Relaxed structures: I4/mmm Gd2BiO2(001) on Fm-3m NbN(100)

5 cells of Gd2BiO2(001) on 8 of NbN(100), with [120] along [001]; the film is strained by +1.5% and +1.5% in the plane and −0.7% along its normal. The learned potential PET-MAD placed the film on the substrate, for up to three pairs of terminations. DFT then relaxed up to 6 Å on each side of the interface, with the rest of the substrate held and the rest of the film rigid, and the same atoms of each slab alone.

The interface (10 Bi, 20 Gd, 48 N, 48 Nb and 20 O atoms), relaxed in r2SCAN+rVV10:
146
Lattice="6.2286 6.2286 0 -6.2286 6.2286 0 0 0 38.4" pbc="T T F"
N -3.106 3.116 6.805
N 0.008 3.116 6.805
N -6.221 6.23 6.805
N -3.106 6.23 6.805
N 0.008 6.23 6.805
N 3.122 6.23 6.805
N -3.106 9.345 6.805
N 0.008 9.345 6.805
Nb -1.551 1.558 7.08
Nb -4.666 4.672 7.08
Nb -1.551 4.672 7.08
Nb 1.563 4.672 7.08
Nb -4.666 7.786 7.08
Nb -1.551 7.786 7.08
Nb 1.563 7.786 7.08
Nb -1.551 10.9 7.08
Nb 0.001 0.001 9.003
Nb -3.113 3.116 9.003
Nb 0.001 3.116 9.003
Nb 3.115 3.116 9.003
Nb -3.113 6.23 9.003
Nb 0.001 6.23 9.003
Nb 3.115 6.23 9.003
Nb 0.001 9.344 9.003
N -1.556 1.559 9.191
N 1.558 1.559 9.191
N -4.67 4.673 9.191
N -1.556 4.673 9.191
N 1.558 4.673 9.191
N 4.673 4.673 9.191
N -1.556 7.788 9.191
N 1.558 7.788 9.191
N 0 0 11.356
Nb -1.557 1.557 11.356
Nb 1.557 1.557 11.356
N -3.114 3.114 11.356
N 0 3.114 11.356
N 3.114 3.114 11.356
Nb -4.671 4.671 11.356
Nb -1.557 4.671 11.356
Nb 1.557 4.671 11.356
Nb 4.671 4.671 11.356
N -3.114 6.229 11.356
N 0 6.229 11.356
N 3.114 6.229 11.356
Nb -1.557 7.786 11.356
Nb 1.557 7.786 11.356
N 0 9.343 11.356
Nb 0.274 2.833 13.424
Nb -5.957 5.958 13.431
Nb -2.841 5.957 13.427
Nb 0.25 5.95 13.43
Nb 3.404 5.973 13.424
Nb -2.837 9.057 13.421
Nb 0.287 9.076 13.423
Nb 3.388 9.066 13.427
N 1.815 4.42 13.605
N -1.301 10.633 13.644
N -1.296 1.305 13.672
N -4.41 4.418 13.663
N -1.302 4.415 13.663
N -4.422 7.522 13.658
N -1.296 7.532 13.668
N 1.817 7.53 13.656
N 0.22 2.897 15.696
N 0.207 6.018 15.698
N 3.364 6.018 15.684
N -2.909 9.101 15.682
N 0.246 9.131 15.746
N 0.211 12.224 15.739
Nb 1.783 4.464 15.815
N -2.883 6.008 15.751
N 3.316 9.128 15.757
Nb -1.326 1.352 15.893
Nb -1.362 4.424 15.892
Nb -4.442 4.474 15.911
Nb -4.437 7.529 15.884
Nb -1.322 7.583 15.882
Nb 1.762 7.559 15.88
Nb -1.329 10.676 15.864
Nb 0.369 2.791 17.771
Nb 0.22 5.862 17.77
Nb -2.782 6.01 17.849
Nb 3.243 6.003 17.753
Nb -5.982 6.072 17.837
Nb 0.179 9.095 17.839
Nb -2.784 9.201 17.753
Nb 3.373 9 17.853
N -4.421 4.436 18.214
N 1.81 4.406 18.207
N -1.283 4.327 18.287
N 1.708 7.51 18.296
N -4.315 7.57 18.312
N -1.335 10.761 18.281
N 4.908 7.525 18.363
N -1.294 7.551 18.364
Gd -0.797 3.329 20.635
Gd 4.339 5.788 20.633
Gd 0.533 7.106 20.629
Gd -3.244 8.206 20.645
Gd -4.46 4.537 20.655
O 1.124 2.675 21.61
O 3.639 3.908 21.601
O -0.103 5.189 21.609
O 2.411 6.418 21.604
O -1.347 1.437 21.69
O -2.606 3.919 21.697
O -3.835 6.398 21.698
O -1.352 7.66 21.689
O 1.135 8.916 21.688
O -0.088 11.406 21.69
Gd 1.774 4.549 22.761
Gd -0.755 9.526 22.846
Gd 0.515 0.834 22.855
Gd -1.946 5.797 22.856
Gd 3.014 8.255 22.85
Bi -0.724 3.299 24.957
Bi -4.461 4.545 24.957
Bi 4.259 5.79 24.957
Bi 0.522 7.036 24.957
Bi -3.215 8.282 24.957
Gd 0.511 0.81 27.142
Gd 1.757 4.548 27.142
Gd -1.98 5.793 27.142
Gd 3.002 8.285 27.142
Gd -0.735 9.53 27.142
O -1.356 1.433 28.203
O 1.136 2.679 28.201
O -2.601 3.925 28.201
O 3.627 3.924 28.203
O -0.11 5.17 28.203
O -3.848 6.416 28.203
O 2.382 6.417 28.201
O -1.355 7.662 28.201
O 1.135 8.907 28.203
O -0.109 11.399 28.201
Gd -0.735 3.301 29.276
Gd -4.472 4.547 29.276
Gd 4.248 5.793 29.276
Gd 0.511 7.039 29.276
Gd -3.226 8.284 29.276
Bi 0.502 0.813 31.731
Bi 1.748 4.55 31.731
Bi -1.99 5.796 31.731
Bi 2.993 8.287 31.731
Bi -0.744 9.533 31.731

The slab of Fm-3m NbN(100) alone (48 N and 48 Nb atoms), relaxed in r2SCAN+rVV10:
96
Lattice="6.2286 6.2286 0 -6.2286 6.2286 0 0 0 25.6" pbc="T T F"
N -3.106 3.116 7.157
N 0.008 3.116 7.157
N -6.221 6.23 7.157
N -3.106 6.23 7.157
N 0.008 6.23 7.157
N 3.122 6.23 7.157
N -3.106 9.345 7.157
N 0.008 9.345 7.157
Nb -1.551 1.558 7.432
Nb -4.666 4.672 7.432
Nb -1.551 4.672 7.432
Nb 1.563 4.672 7.432
Nb -4.666 7.786 7.432
Nb -1.551 7.786 7.432
Nb 1.563 7.786 7.432
Nb -1.551 10.9 7.432
Nb 0.001 0.001 9.354
Nb -3.113 3.116 9.354
Nb 0.001 3.116 9.354
Nb 3.115 3.116 9.354
Nb -3.113 6.23 9.354
Nb 0.001 6.23 9.354
Nb 3.115 6.23 9.354
Nb 0.001 9.344 9.354
N -1.556 1.559 9.542
N 1.558 1.559 9.542
N -4.67 4.673 9.542
N -1.556 4.673 9.542
N 1.558 4.673 9.542
N 4.673 4.673 9.542
N -1.556 7.788 9.542
N 1.558 7.788 9.542
N 0 0 11.708
Nb -1.557 1.557 11.708
Nb 1.557 1.557 11.708
N -3.114 3.114 11.708
N 0 3.114 11.708
N 3.114 3.114 11.708
Nb -4.671 4.671 11.708
Nb -1.557 4.671 11.708
Nb 1.557 4.671 11.708
Nb 4.671 4.671 11.708
N -3.114 6.229 11.708
N 0 6.229 11.708
N 3.114 6.229 11.708
Nb -1.557 7.786 11.708
Nb 1.557 7.786 11.708
N 0 9.343 11.708
N -1.577 1.699 13.916
Nb 0.152 3.101 13.853
Nb 2.961 3.118 13.852
N -1.543 4.525 13.914
N -4.691 4.814 13.915
N 1.542 4.809 13.913
Nb -2.962 6.216 13.853
Nb -0.153 6.233 13.852
Nb 3.275 6.215 13.852
Nb 6.068 6.235 13.852
N -4.657 7.64 13.914
N 1.575 7.636 13.916
N -1.572 7.924 13.913
Nb 0.16 9.329 13.852
Nb 2.953 9.349 13.852
N -1.539 10.75 13.916
Nb 1.433 1.541 16.124
Nb -1.433 1.568 16.126
N 0.008 3.242 16.054
Nb -4.547 4.682 16.125
Nb -1.682 4.655 16.124
Nb 1.682 4.679 16.123
Nb 4.547 4.652 16.126
N -0.009 6.092 16.054
N -3.106 6.357 16.054
N 3.124 6.354 16.054
Nb -1.432 7.794 16.123
Nb 1.433 7.766 16.126
N -3.123 9.207 16.054
N 3.104 9.209 16.054
N 0.01 9.469 16.054
N -0.01 12.323 16.054
Nb 0.005 0.023 18.111
Nb -3.109 3.137 18.111
Nb -0.008 3.078 18.111
Nb 3.124 3.14 18.111
Nb -3.122 6.192 18.111
Nb 3.112 6.196 18.111
Nb 0.01 6.255 18.111
Nb -0.002 9.31 18.111
N -1.542 4.667 18.444
N 1.547 4.662 18.445
N -4.656 7.781 18.445
N -1.567 7.777 18.445
N 1.573 7.78 18.449
N -1.541 10.894 18.449
N 1.546 10.892 18.449
N 4.661 7.778 18.451

The strained slab of I4/mmm Gd2BiO2(001) alone (10 Bi, 20 Gd and 20 O atoms), relaxed in r2SCAN+rVV10:
50
Lattice="6.2286 6.2286 0 -6.2286 6.2286 0 0 0 24" pbc="T T F"
Gd -0.878 3.538 6.437
Gd -4.615 4.783 6.437
Gd 4.105 6.029 6.437
Gd 0.368 7.275 6.437
Gd -3.369 8.52 6.437
O -1.5 1.669 7.407
O 0.991 2.915 7.407
O -2.746 4.16 7.407
O 3.483 4.16 7.407
O -0.255 5.406 7.407
O -3.992 6.652 7.407
O 2.237 6.652 7.407
O -1.5 7.897 7.407
O 0.991 9.143 7.407
O -0.255 11.635 7.407
Gd 0.368 1.046 8.632
Gd 1.614 4.783 8.632
Gd -2.123 6.029 8.632
Gd 2.86 8.52 8.632
Gd -0.877 9.766 8.632
Bi -0.878 3.537 10.687
Bi -4.615 4.782 10.687
Bi 4.105 6.028 10.687
Bi 0.368 7.274 10.687
Bi -3.369 8.519 10.687
Gd 0.357 1.048 12.873
Gd 1.603 4.785 12.873
Gd -2.134 6.031 12.873
Gd 2.849 8.522 12.873
Gd -0.889 9.768 12.873
O -1.51 1.67 13.934
O 0.983 2.917 13.932
O -2.755 4.163 13.932
O 3.473 4.162 13.934
O -0.264 5.407 13.934
O -4.002 6.653 13.934
O 2.228 6.654 13.932
O -1.509 7.9 13.932
O 0.981 9.145 13.934
O -0.263 11.637 13.932
Gd -0.888 3.539 15.006
Gd -4.626 4.785 15.006
Gd 4.094 6.031 15.006
Gd 0.357 7.276 15.006
Gd -3.38 8.522 15.006
Bi 0.348 1.05 17.462
Bi 1.594 4.787 17.462
Bi -2.143 6.033 17.462
Bi 2.839 8.525 17.462
Bi -0.898 9.77 17.462

The interface (10 Bi, 20 Gd, 48 N, 48 Nb and 20 O atoms), relaxed in r2SCAN+rVV10:
146
Lattice="6.2286 6.2286 0 -6.2286 6.2286 0 0 0 38.4" pbc="T T F"
N -3.106 3.116 6.832
N 0.008 3.116 6.832
N -6.221 6.23 6.832
N -3.106 6.23 6.832
N 0.008 6.23 6.832
N 3.122 6.23 6.832
N -3.106 9.345 6.832
N 0.008 9.345 6.832
Nb -1.551 1.558 7.107
Nb -4.666 4.672 7.107
Nb -1.551 4.672 7.107
Nb 1.563 4.672 7.107
Nb -4.666 7.786 7.107
Nb -1.551 7.786 7.107
Nb 1.563 7.786 7.107
Nb -1.551 10.9 7.107
Nb 0.001 0.001 9.03
Nb -3.113 3.116 9.03
Nb 0.001 3.116 9.03
Nb 3.115 3.116 9.03
Nb -3.113 6.23 9.03
Nb 0.001 6.23 9.03
Nb 3.115 6.23 9.03
Nb 0.001 9.344 9.03
N -1.556 1.559 9.217
N 1.558 1.559 9.217
N -4.67 4.673 9.217
N -1.556 4.673 9.217
N 1.558 4.673 9.217
N 4.673 4.673 9.217
N -1.556 7.788 9.217
N 1.558 7.788 9.217
N 0 0 11.383
Nb -1.557 1.557 11.383
Nb 1.557 1.557 11.383
N -3.114 3.114 11.383
N 0 3.114 11.383
N 3.114 3.114 11.383
Nb -4.671 4.671 11.383
Nb -1.557 4.671 11.383
Nb 1.557 4.671 11.383
Nb 4.671 4.671 11.383
N -3.114 6.229 11.383
N 0 6.229 11.383
N 3.114 6.229 11.383
Nb -1.557 7.786 11.383
Nb 1.557 7.786 11.383
N 0 9.343 11.383
Nb 2.93 3.123 13.546
N -4.47 4.676 13.504
N 1.541 4.862 13.494
Nb -2.881 6.222 13.515
Nb -0.237 6.238 13.522
Nb 3.101 6.407 13.544
N -4.655 7.598 13.512
N 1.361 7.78 13.491
N -1.408 1.549 13.608
Nb 0.182 3.108 13.555
N -1.542 4.484 13.608
N 4.526 4.674 13.602
N -1.567 7.978 13.605
Nb 3.106 9.158 13.566
Nb 0.016 9.53 13.556
Nb 0.021 12.283 13.552
Nb 1.53 4.584 15.648
Nb 1.693 7.781 15.633
Nb 1.586 1.673 15.673
N -0.06 3.063 15.742
N -3.12 3.23 15.733
N 3.119 6.11 15.732
N 0.07 6.26 15.704
N 0.016 9.229 15.729
N -3.048 9.372 15.741
Nb 1.422 10.881 15.653
N 0.007 0.102 15.787
N -3.172 6.207 15.767
Nb -1.506 4.698 15.869
Nb -1.576 7.757 15.886
Nb 4.569 7.779 15.879
Nb -1.464 10.879 15.886
N 1.576 1.612 17.786
N 1.581 4.679 17.772
N 1.538 7.753 17.77
N 1.538 10.862 17.779
Nb -0.105 3.248 17.9
Nb -0.121 6.16 17.86
Nb -3.052 6.259 17.901
Nb 3.23 6.338 17.888
Nb 3.199 9.199 17.88
Nb -0.093 9.322 17.892
Nb -3.02 9.376 17.923
Nb -0.043 12.383 17.918
N -1.395 1.571 18.105
N -1.714 4.654 18.103
N 4.666 4.701 18.179
N -1.572 7.766 18.177
Bi -0.129 4.639 20.652
Bi -4.676 6.209 20.749
Bi 3.243 7.812 20.656
Bi 0.382 9.056 20.834
Bi 2.752 3.442 20.854
Gd 0.344 2.474 23.044
Gd -3.443 3.741 23.046
Gd 1.568 6.22 23.037
Gd -2.191 7.486 23.022
Gd -0.914 11.189 23.032
O -0.313 0.609 24.121
O -1.551 3.108 24.116
O -2.787 5.61 24.116
O 3.439 5.605 24.118
O -0.311 6.841 24.104
O -1.552 9.335 24.145
O 0.951 4.342 24.161
O -4.029 8.085 24.169
O 2.177 8.101 24.163
O 0.928 10.588 24.172
Gd 2.817 3.74 25.249
Gd -0.928 4.974 25.225
Gd -4.664 6.222 25.247
Gd 4.056 7.475 25.232
Gd 0.309 8.701 25.246
Bi 0.32 2.481 27.424
Bi -3.417 3.727 27.424
Bi 1.566 6.218 27.424
Bi -2.172 7.464 27.424
Bi -0.926 11.201 27.424
Gd 2.807 3.732 29.446
Gd -0.93 4.978 29.446
Gd -4.667 6.224 29.446
Gd 4.053 7.47 29.446
Gd 0.316 8.715 29.446
O -0.304 0.617 30.663
O -1.55 3.111 30.665
O 0.942 4.354 30.663
O -2.796 5.6 30.663
O 3.433 5.603 30.665
O -0.305 6.848 30.665
O -4.042 8.094 30.665
O 2.187 8.092 30.663
O -1.55 9.337 30.663
O 0.941 10.585 30.665
Gd 0.318 2.488 31.572
Gd -3.419 3.734 31.572
Gd 1.564 6.225 31.572
Gd -2.174 7.471 31.572
Gd -0.928 11.208 31.572

The strained slab of I4/mmm Gd2BiO2(001) alone (10 Bi, 20 Gd and 20 O atoms), relaxed in r2SCAN+rVV10:
50
Lattice="6.2286 6.2286 0 -6.2286 6.2286 0 0 0 25.6" pbc="T T F"
Bi -5.359 5.629 7.193
Bi 2.76 4.005 7.269
Bi 4.198 6.74 7.277
Bi -0.2 4.695 7.393
Bi 0.467 8.831 7.433
Gd 0.415 2.312 9.731
Gd -3.363 3.504 9.719
Gd -1.96 7.326 9.692
Gd 1.688 6.022 9.834
Gd -0.826 11.007 9.878
O -2.673 5.425 10.722
O -3.893 7.907 10.746
O -1.454 2.907 10.813
O -0.176 0.449 10.904
O 1.042 4.138 10.915
O -0.196 6.67 10.891
O 2.315 7.921 10.893
O -1.44 9.11 10.922
O 1.087 10.391 10.925
O 3.531 5.402 10.968
Gd -0.855 4.779 11.922
Gd -4.496 6.064 11.916
Gd 2.903 3.5 11.992
Gd 4.183 7.3 11.997
Gd 0.447 8.522 12.012
Bi 0.425 2.298 14.156
Bi -3.312 3.544 14.156
Bi 1.671 6.035 14.156
Bi -2.066 7.281 14.156
Bi -0.821 11.018 14.156
Gd 2.912 3.549 16.177
Gd -0.825 4.795 16.177
Gd -4.562 6.041 16.177
Gd 4.158 7.286 16.177
Gd 0.421 8.532 16.177
O -0.199 0.434 17.395
O -1.445 2.928 17.397
O 1.047 4.171 17.395
O -2.69 5.417 17.395
O 3.538 5.419 17.397
O -0.199 6.665 17.397
O -3.937 7.911 17.397
O 2.293 7.908 17.395
O -1.445 9.154 17.395
O 1.046 10.402 17.397
Gd 0.423 2.305 18.304
Gd -3.314 3.551 18.304
Gd 1.669 6.042 18.304
Gd -2.068 7.288 18.304
Gd -0.823 11.025 18.304
